Tetragonal Cd4CBr4 from first principles

This crystal was built from Cd4CCl4 (I4/mmm; itself a randomly generated crystal) by replacing Cl by Br.

How was it computed?
Structure relaxed by r2SCAN in the program VASP. Relaxed separately: PBE (VASP) and the machine-learned potential SevenNet-l3i5.

Computing times, on virtual CPUs of a shared server
Method | k-points | One run
r2SCAN (VASP) | 6×6×6 | not given
r2SCAN (GPAW) | 6×6×6 | 5.2 min on 8 CPUs
PBE (VASP) | 6×6×6 | not given
SevenNet-l3i5 | n/a | under 1 s on 1 CPU
One run is the wall time to compute the 9-atom cell from scratch, at fixed geometry with those k-points, plus any analysis of its bands, orbitals and charges, which differs between methods.

A machine-learned potential finds that this structure, once disturbed, distorts and gains at least 192 meV per atom. The density of states is a broadened average over interpolated bands, and can be 20% or more from the value at the Fermi level itself. The formation energy's elemental references include the Br2 molecule and diamond-cubic C.

What does the calculation predict?
Band gap (eV): r2SCAN gives 0.25, PBE gives 0.00
Formation energy (eV/atom): r2SCAN gives −0.284, PBE gives −0.114, SevenNet-l3i5 gives −0.165
Volume per atom (Å³): r2SCAN gives 21.94, PBE gives 22.53, SevenNet-l3i5 gives 22.79
Density of states at E_F (states/eV per atom): PBE gives 0.02

What is known of its stability?
At 0 K, SevenNet-l3i5 finds it unstable against strain.

Where are the atoms?
Tetragonal, I4/mmm (No. 139), with a = 4.937 Å, c = 16.199 Å
C 2b (0, 0, 1/2)
Br 4e (0, 0, 0.1052), 4d (0, 1/2, 1/4)
Cd 4c (0, 1/2, 0), 4e (0, 0, 0.3531)